Relaxed structures from a DFT study of interstitial H at the Lomer edge dislocation in Ge (Fd-3m)

They can include metastable forms and reference structures, such as a clean host or a free molecule. Learned potentials proposed many of the starting structures, and made any amorphous part.

The defect in the dipole's cell (Ge560H, charge +3), relaxed in r2SCAN:
561
Lattice="19.962 -20.1924 -2.0262 19.9653 20.1924 1.9898 0 0 16.0607" pbc="T T T"
Ge 30.559 -4.819 -0.076
Ge 20.062 -18.026 -0.018
Ge 22.164 -16.585 -0.023
Ge 18.195 -16.525 -0.02
Ge 20.5 -12.263 -0.022
Ge 24.502 -12.27 -0.026
Ge 16.6 -12.2 -0.017
Ge 12.663 -12.076 -0.014
Ge 10.646 -10.759 -0.01
Ge 14.671 -10.758 -0.016
Ge 18.571 -10.784 -0.02
Ge 22.505 -10.813 -0.026
Ge 26.567 -10.848 -0.029
Ge 8.639 -6.775 -0.006
Ge 12.637 -6.773 -0.013
Ge 16.517 -6.607 -0.018
Ge 20.389 -6.486 -0.025
Ge 24.41 -6.455 -0.03
Ge 28.515 -6.337 -0.042
Ge 32.654 -6.307 -0.021
Ge 10.639 -5.48 -0.009
Ge 6.772 -5.269 -0.007
Ge 14.508 -5.266 -0.013
Ge 18.354 -5.05 -0.021
Ge 22.327 -5.025 -0.027
Ge 26.376 -4.957 -0.036
Ge 34.822 -4.955 -0.046
Ge 9.394 -1.317 -0.01
Ge 11.885 -1.317 -0.008
Ge 5.643 -0.823 -0.003
Ge 15.638 -0.821 -0.018
Ge 1.622 -0.742 -0.002
Ge 19.672 -0.741 -0.022
Ge 23.713 -0.683 -0.028
Ge 37.524 -0.678 -0.044
Ge 27.811 -0.539 -0.044
Ge 19.705 -19.431 1.991
Ge 22.342 -15.153 1.986
Ge 18.372 -15.115 1.991
Ge 20.408 -13.686 1.986
Ge 24.429 -13.735 1.982
Ge 16.53 -13.567 1.992
Ge 10.64 -9.423 1.997
Ge 14.666 -9.419 1.991
Ge 18.568 -9.392 1.988
Ge 22.5 -9.364 1.983
Ge 26.561 -9.348 1.981
Ge 30.601 -9.337 1.979
Ge 8.624 -8.105 2.002
Ge 12.66 -8.103 1.995
Ge 16.596 -7.975 1.991
Ge 20.493 -7.91 1.985
Ge 24.498 -7.915 1.981
Ge 28.57 -7.835 1.98
Ge 10.639 -4.18 1.999
Ge 6.87 -3.911 2.002
Ge 14.41 -3.909 1.995
Ge 18.153 -3.636 1.985
Ge 22.124 -3.598 1.982
Ge 26.186 -3.514 1.98
Ge 35.069 -3.527 1.976
Ge 30.246 -3.423 1.979
Ge 8.868 -2.603 1.998
Ge 12.411 -2.604 2.001
H 31.729 -2.439 1.975
Ge 5.198 -2.217 2.005
Ge 16.085 -2.214 1.992
Ge 20.032 -2.146 1.988
Ge 24.029 -2.099 1.984
Ge 37.21 -2.087 1.972
Ge 28.107 -1.953 1.981
Ge 33.383 -1.76 1.976
Ge 8.278 1.97 2.002
Ge 13.006 1.97 1.996
Ge 4.116 2.114 2.006
Ge 17.173 2.112 1.992
Ge 21.197 2.16 1.987
Ge 25.154 2.23 1.983
Ge 36.091 2.257 1.973
Ge 28.847 2.608 1.976
Ge 32.397 2.626 1.979
Ge 10.64 3.243 1.998
Ge 6.308 3.499 2.001
Ge 14.977 3.495 1.997
Ge 19.092 3.602 1.994
Ge 23.081 3.647 1.991
Ge 26.842 3.912 1.982
Ge 34.399 3.929 1.976
Ge 30.615 4.19 1.978
Ge 8.619 7.829 1.998
Ge 12.667 7.828 1.997
Ge 16.746 7.92 1.995
Ge 20.754 7.919 1.992
Ge 24.655 7.984 1.986
Ge 28.592 8.114 1.981
Ge 10.641 9.336 1.996
Ge 14.677 9.346 1.995
Ge 18.745 9.371 1.995
Ge 22.682 9.4 1.989
Ge 26.585 9.429 1.987
Ge 24.727 13.581 1.987
Ge 16.83 13.737 1.993
Ge 20.856 13.701 1.993
Ge 22.893 15.137 1.989
Ge 18.918 15.165 1.991
Ge 20.061 -18.026 4.001
Ge 22.163 -16.585 3.994
Ge 18.196 -16.523 4.003
Ge 20.499 -12.263 3.995
Ge 24.501 -12.27 3.991
Ge 16.599 -12.199 4
Ge 12.662 -12.076 4.002
Ge 10.645 -10.759 4.006
Ge 14.67 -10.758 3.999
Ge 18.571 -10.784 3.997
Ge 22.505 -10.813 3.991
Ge 26.567 -10.848 3.991
Ge 8.64 -6.775 4.009
Ge 12.637 -6.773 4.002
Ge 16.517 -6.607 3.998
Ge 20.389 -6.485 3.992
Ge 24.411 -6.454 3.992
Ge 28.517 -6.336 4.002
Ge 32.655 -6.307 3.978
Ge 10.639 -5.48 4.007
Ge 6.772 -5.269 4.01
Ge 14.508 -5.266 4.004
Ge 18.354 -5.049 3.995
Ge 22.328 -5.025 3.993
Ge 26.376 -4.957 3.997
Ge 34.823 -4.955 3.999
Ge 30.561 -4.82 4.033
Ge 9.394 -1.317 4.007
Ge 11.885 -1.317 4.009
Ge 5.644 -0.823 4.014
Ge 15.638 -0.821 3.999
Ge 1.623 -0.742 4.018
Ge 19.672 -0.741 3.995
Ge 23.713 -0.683 3.994
Ge 37.525 -0.679 3.99
Ge 27.812 -0.539 4.005
Ge 7.867 0.555 4.01
Ge 13.414 0.555 4.004
Ge 3.771 0.698 4.014
Ge 17.519 0.696 4.001
Ge 21.562 0.755 3.997
Ge 25.592 0.837 3.995
Ge 35.689 0.883 4.002
Ge 29.372 1.313 3.98
Ge 31.872 1.337 3.983
Ge 10.643 4.777 4.006
Ge 6.439 4.96 4.009
Ge 14.847 4.957 4.004
Ge 18.909 5.034 4.001
Ge 22.89 5.061 3.997
Ge 26.745 5.274 3.988
Ge 34.485 5.285 3.987
Ge 30.613 5.491 3.986
Ge 8.593 6.311 4.007
Ge 12.691 6.31 4.005
Ge 16.818 6.454 4.004
Ge 20.851 6.493 4.001
Ge 24.732 6.614 3.994
Ge 28.614 6.783 3.99
Ge 32.614 6.786 3.984
Ge 14.682 10.848 4.004
Ge 18.748 10.822 4.002
Ge 22.682 10.793 3.997
Ge 26.581 10.769 3.993
Ge 24.653 12.212 3.995
Ge 16.747 12.273 4.003
Ge 20.755 12.275 4
Ge 12.664 12.36 4.004
Ge 23.098 16.549 3.999
Ge 19.141 16.593 4.001
Ge 21.228 18.047 3.997
Ge 33.481 -0.463 4.055
Ge 19.69 -19.436 6.005
Ge 22.342 -15.153 6.002
Ge 18.372 -15.114 6.011
Ge 20.407 -13.686 6.004
Ge 24.429 -13.735 5.999
Ge 16.528 -13.569 6.007
Ge 10.64 -9.423 6.013
Ge 14.666 -9.418 6.006
Ge 18.568 -9.391 6.004
Ge 22.501 -9.363 5.999
Ge 26.56 -9.35 6.002
Ge 30.605 -9.332 5.995
Ge 8.624 -8.105 6.018
Ge 12.659 -8.102 6.011
Ge 16.596 -7.975 6.006
Ge 20.494 -7.91 6.001
Ge 24.499 -7.916 6.001
Ge 28.568 -7.84 6.01
Ge 10.638 -4.178 6.014
Ge 6.865 -3.908 6.017
Ge 14.413 -3.907 6.01
Ge 18.162 -3.634 6.001
Ge 22.147 -3.591 5.998
Ge 26.257 -3.488 5.999
Ge 34.967 -3.485 5.998
Ge 30.6 -3.221 5.995
Ge 8.866 -2.604 6.014
Ge 12.412 -2.604 6.017
Ge 5.191 -2.219 6.021
Ge 16.09 -2.215 6.008
Ge 20.044 -2.147 6.004
Ge 24.064 -2.1 6.001
Ge 37.161 -2.1 5.992
Ge 28.227 -1.963 6.002
Ge 32.998 -1.962 5.995
Ge 8.277 1.97 6.018
Ge 13.006 1.97 6.011
Ge 4.115 2.115 6.022
Ge 17.174 2.112 6.007
Ge 21.197 2.16 6.004
Ge 25.153 2.231 6.002
Ge 36.095 2.261 6.012
Ge 28.843 2.607 5.988
Ge 32.39 2.62 5.998
Ge 10.64 3.243 6.014
Ge 6.308 3.498 6.017
Ge 14.977 3.495 6.012
Ge 19.092 3.601 6.01
Ge 23.081 3.647 6.007
Ge 26.841 3.912 5.995
Ge 34.394 3.924 5.994
Ge 30.613 4.188 5.993
Ge 8.619 7.828 6.015
Ge 12.667 7.828 6.013
Ge 16.746 7.921 6.011
Ge 20.754 7.92 6.007
Ge 24.655 7.984 6.001
Ge 28.591 8.113 5.997
Ge 10.641 9.336 6.015
Ge 14.677 9.346 6.013
Ge 18.745 9.371 6.01
Ge 22.682 9.4 6.005
Ge 26.584 9.429 6.002
Ge 24.728 13.581 6.003
Ge 16.83 13.736 6.013
Ge 20.857 13.7 6.009
Ge 22.893 15.136 6.007
Ge 18.919 15.164 6.01
Ge 20.054 -18.029 8.012
Ge 22.158 -16.588 8.007
Ge 18.179 -16.539 8.01
Ge 20.502 -12.259 8.01
Ge 24.502 -12.27 8.007
Ge 16.598 -12.199 8.014
Ge 12.661 -12.076 8.017
Ge 10.644 -10.758 8.021
Ge 14.669 -10.758 8.014
Ge 18.571 -10.784 8.012
Ge 22.507 -10.812 8.007
Ge 26.568 -10.849 8.009
Ge 8.639 -6.774 8.024
Ge 12.638 -6.772 8.018
Ge 16.52 -6.605 8.013
Ge 20.396 -6.483 8.007
Ge 24.426 -6.446 8.005
Ge 28.556 -6.3 8.002
Ge 32.661 -6.299 8.001
Ge 10.639 -5.479 8.022
Ge 6.771 -5.269 8.025
Ge 14.509 -5.266 8.019
Ge 18.358 -5.049 8.01
Ge 22.337 -5.024 8.007
Ge 26.397 -4.95 8.006
Ge 34.819 -4.952 8.002
Ge 30.611 -4.766 8.002
Ge 9.393 -1.316 8.021
Ge 11.885 -1.317 8.024
Ge 5.639 -0.823 8.029
Ge 15.639 -0.821 8.014
Ge 1.611 -0.742 8.032
Ge 19.676 -0.741 8.01
Ge 23.722 -0.683 8.007
Ge 37.501 -0.681 7.999
Ge 27.83 -0.542 8.007
Ge 33.395 -0.54 8.002
Ge 7.865 0.554 8.025
Ge 13.415 0.554 8.019
Ge 3.765 0.696 8.028
Ge 17.521 0.695 8.016
Ge 21.567 0.754 8.012
Ge 25.603 0.832 8.008
Ge 35.628 0.838 7.997
Ge 29.368 1.323 7.999
Ge 31.861 1.325 8.001
Ge 10.643 4.777 8.022
Ge 6.439 4.96 8.025
Ge 14.847 4.957 8.019
Ge 18.909 5.035 8.016
Ge 22.889 5.062 8.012
Ge 26.744 5.273 8.002
Ge 34.481 5.284 8.001
Ge 30.611 5.489 8.001
Ge 8.593 6.311 8.023
Ge 12.691 6.31 8.021
Ge 16.818 6.454 8.019
Ge 20.851 6.494 8.017
Ge 24.732 6.613 8.009
Ge 28.612 6.782 8.006
Ge 32.611 6.785 8
Ge 18.749 10.822 8.019
Ge 22.682 10.793 8.012
Ge 26.581 10.769 8.009
Ge 14.68 10.853 8.018
Ge 24.653 12.212 8.011
Ge 16.75 12.273 8.021
Ge 20.756 12.275 8.016
Ge 12.666 12.373 8.021
Ge 19.108 16.596 8.018
Ge 23.085 16.553 8.015
Ge 21.21 18.043 8.013
Ge 19.69 -19.436 10.018
Ge 22.341 -15.154 10.014
Ge 18.372 -15.114 10.011
Ge 20.407 -13.687 10.012
Ge 24.428 -13.738 10.012
Ge 16.527 -13.57 10.02
Ge 10.64 -9.422 10.027
Ge 14.667 -9.418 10.021
Ge 18.57 -9.391 10.018
Ge 22.505 -9.361 10.013
Ge 26.571 -9.338 10.011
Ge 30.607 -9.329 10.01
Ge 8.624 -8.105 10.033
Ge 12.66 -8.102 10.026
Ge 16.597 -7.975 10.021
Ge 20.496 -7.909 10.015
Ge 24.504 -7.912 10.012
Ge 28.583 -7.819 10.01
Ge 10.638 -4.178 10.029
Ge 6.864 -3.909 10.032
Ge 14.413 -3.907 10.025
Ge 18.163 -3.634 10.015
Ge 22.151 -3.59 10.012
Ge 26.267 -3.485 10.01
Ge 34.954 -3.486 10.007
Ge 30.61 -3.227 10.009
Ge 8.865 -2.604 10.028
Ge 12.412 -2.604 10.031
Ge 5.189 -2.219 10.036
Ge 16.091 -2.216 10.022
Ge 20.047 -2.147 10.019
Ge 24.07 -2.101 10.015
Ge 37.15 -2.102 10.003
Ge 28.239 -1.962 10.011
Ge 32.983 -1.961 10.007
Ge 8.276 1.97 10.032
Ge 13.006 1.969 10.026
Ge 4.111 2.114 10.036
Ge 17.174 2.112 10.022
Ge 21.198 2.159 10.018
Ge 25.156 2.228 10.013
Ge 36.07 2.235 10.003
Ge 28.84 2.612 10.006
Ge 32.389 2.614 10.01
Ge 10.639 3.242 10.029
Ge 6.306 3.497 10.032
Ge 14.977 3.495 10.027
Ge 19.093 3.601 10.025
Ge 23.083 3.645 10.021
Ge 26.838 3.915 10.012
Ge 34.39 3.919 10.006
Ge 30.613 4.186 10.009
Ge 8.621 7.83 10.03
Ge 12.667 7.83 10.028
Ge 16.745 7.922 10.026
Ge 20.754 7.92 10.023
Ge 24.655 7.983 10.016
Ge 28.591 8.113 10.012
Ge 10.644 9.339 10.029
Ge 14.677 9.348 10.027
Ge 18.746 9.371 10.026
Ge 22.683 9.4 10.02
Ge 26.584 9.429 10.018
Ge 24.727 13.582 10.018
Ge 16.829 13.743 10.027
Ge 20.855 13.702 10.024
Ge 22.891 15.137 10.022
Ge 18.917 15.164 10.025
Ge 20.061 -18.026 12.023
Ge 22.163 -16.586 12.022
Ge 18.196 -16.523 12.017
Ge 20.499 -12.264 12.021
Ge 24.502 -12.271 12.017
Ge 16.599 -12.2 12.027
Ge 12.662 -12.077 12.031
Ge 10.645 -10.759 12.036
Ge 14.67 -10.758 12.029
Ge 18.571 -10.784 12.025
Ge 22.505 -10.814 12.018
Ge 26.567 -10.849 12.013
Ge 8.639 -6.774 12.039
Ge 12.638 -6.772 12.032
Ge 16.52 -6.606 12.027
Ge 20.395 -6.483 12.021
Ge 24.426 -6.446 12.018
Ge 28.556 -6.3 12.018
Ge 32.661 -6.299 12.016
Ge 10.639 -5.48 12.037
Ge 6.771 -5.269 12.04
Ge 14.509 -5.266 12.033
Ge 18.358 -5.049 12.024
Ge 22.337 -5.024 12.02
Ge 26.397 -4.95 12.016
Ge 34.819 -4.952 12.012
Ge 30.61 -4.766 12.016
Ge 9.392 -1.316 12.036
Ge 11.885 -1.317 12.038
Ge 5.639 -0.823 12.043
Ge 15.64 -0.821 12.028
Ge 1.611 -0.742 12.045
Ge 19.676 -0.741 12.024
Ge 23.722 -0.683 12.019
Ge 37.502 -0.681 12.008
Ge 27.83 -0.542 12.014
Ge 33.396 -0.54 12.01
Ge 7.865 0.554 12.04
Ge 13.415 0.554 12.034
Ge 3.765 0.697 12.043
Ge 17.521 0.695 12.03
Ge 21.567 0.754 12.027
Ge 25.603 0.833 12.022
Ge 35.629 0.839 12.01
Ge 29.368 1.323 12.014
Ge 31.861 1.325 12.017
Ge 10.643 4.777 12.036
Ge 6.44 4.96 12.039
Ge 14.848 4.957 12.034
Ge 18.908 5.035 12.031
Ge 22.89 5.061 12.026
Ge 26.744 5.274 12.02
Ge 34.481 5.282 12.013
Ge 30.612 5.489 12.015
Ge 8.594 6.311 12.037
Ge 12.691 6.31 12.035
Ge 16.818 6.455 12.034
Ge 20.851 6.493 12.031
Ge 24.732 6.613 12.026
Ge 28.613 6.782 12.02
Ge 32.611 6.785 12.014
Ge 18.748 10.823 12.033
Ge 22.682 10.793 12.027
Ge 26.581 10.77 12.024
Ge 14.681 10.853 12.034
Ge 24.653 12.212 12.026
Ge 16.749 12.276 12.033
Ge 20.756 12.275 12.03
Ge 12.669 12.372 12.035
Ge 19.103 16.599 12.032
Ge 23.083 16.553 12.03
Ge 21.206 18.043 12.028
Ge 19.704 -19.431 14.032
Ge 22.343 -15.153 14.03
Ge 18.372 -15.115 14.031
Ge 20.408 -13.687 14.029
Ge 24.43 -13.735 14.026
Ge 16.53 -13.568 14.035
Ge 10.641 -9.423 14.042
Ge 14.667 -9.419 14.036
Ge 18.568 -9.393 14.033
Ge 22.5 -9.365 14.026
Ge 26.56 -9.351 14.02
Ge 30.605 -9.332 14.025
Ge 8.624 -8.105 14.047
Ge 12.66 -8.103 14.041
Ge 16.597 -7.975 14.035
Ge 20.493 -7.911 14.029
Ge 24.498 -7.917 14.022
Ge 28.568 -7.84 14.01
Ge 10.638 -4.178 14.044
Ge 6.865 -3.908 14.047
Ge 14.413 -3.907 14.04
Ge 18.161 -3.634 14.03
Ge 22.146 -3.591 14.026
Ge 26.257 -3.488 14.021
Ge 34.966 -3.486 14.016
Ge 30.599 -3.221 14.022
Ge 8.865 -2.604 14.043
Ge 12.412 -2.604 14.046
Ge 16.09 -2.215 14.037
Ge 20.044 -2.147 14.033
Ge 24.063 -2.1 14.028
Ge 37.16 -2.099 14.014
Ge 28.227 -1.963 14.021
Ge 32.998 -1.963 14.018
Ge 8.278 1.97 14.047
Ge 13.006 1.97 14.041
Ge 4.115 2.114 14.05
Ge 17.174 2.112 14.037
Ge 21.197 2.16 14.032
Ge 25.153 2.231 14.026
Ge 36.095 2.261 13.996
Ge 28.843 2.607 14.024
Ge 32.39 2.619 14.022
Ge 10.64 3.242 14.043
Ge 6.309 3.498 14.046
Ge 14.977 3.495 14.042
Ge 19.092 3.602 14.039
Ge 23.081 3.647 14.035
Ge 26.841 3.912 14.029
Ge 34.393 3.923 14.02
Ge 30.613 4.188 14.024
Ge 8.621 7.83 14.044
Ge 12.667 7.829 14.042
Ge 16.745 7.922 14.041
Ge 20.754 7.919 14.037
Ge 24.655 7.984 14.032
Ge 28.591 8.113 14.026
Ge 10.644 9.339 14.042
Ge 14.677 9.348 14.042
Ge 18.746 9.371 14.04
Ge 22.682 9.4 14.035
Ge 26.584 9.429 14.032
Ge 24.727 13.582 14.033
Ge 16.829 13.743 14.04
Ge 20.855 13.702 14.038
Ge 22.891 15.136 14.036
Ge 18.917 15.164 14.037
Ge 5.191 -2.219 14.05
Ge 33.479 -0.463 15.955
Ge 13.414 0.555 16.049
Ge 17.519 0.696 16.045
Ge 21.562 0.755 16.041
Ge 25.591 0.837 16.035
Ge 35.688 0.884 16.006
Ge 29.37 1.313 16.033
Ge 31.871 1.336 16.036
Ge 14.847 4.957 16.049
Ge 18.909 5.034 16.046
Ge 22.89 5.061 16.041
Ge 26.745 5.274 16.035
Ge 34.485 5.285 16.027
Ge 30.613 5.491 16.03
Ge 12.691 6.31 16.049
Ge 16.819 6.454 16.049
Ge 20.851 6.493 16.046
Ge 24.732 6.613 16.041
Ge 28.614 6.783 16.035
Ge 32.614 6.786 16.029
Ge 18.749 10.822 16.047
Ge 22.682 10.794 16.042
Ge 26.581 10.769 16.039
Ge 24.653 12.212 16.04
Ge 16.749 12.274 16.045
Ge 20.755 12.275 16.044
Ge 12.666 12.373 16.049
Ge 19.108 16.597 16.045
Ge 23.085 16.553 16.044
Ge 21.21 18.044 16.042
Ge 7.867 0.555 16.055
Ge 3.771 0.698 16.058
Ge 10.643 4.777 16.051
Ge 6.439 4.96 16.054
Ge 8.593 6.311 16.051
Ge 14.68 10.853 16.05
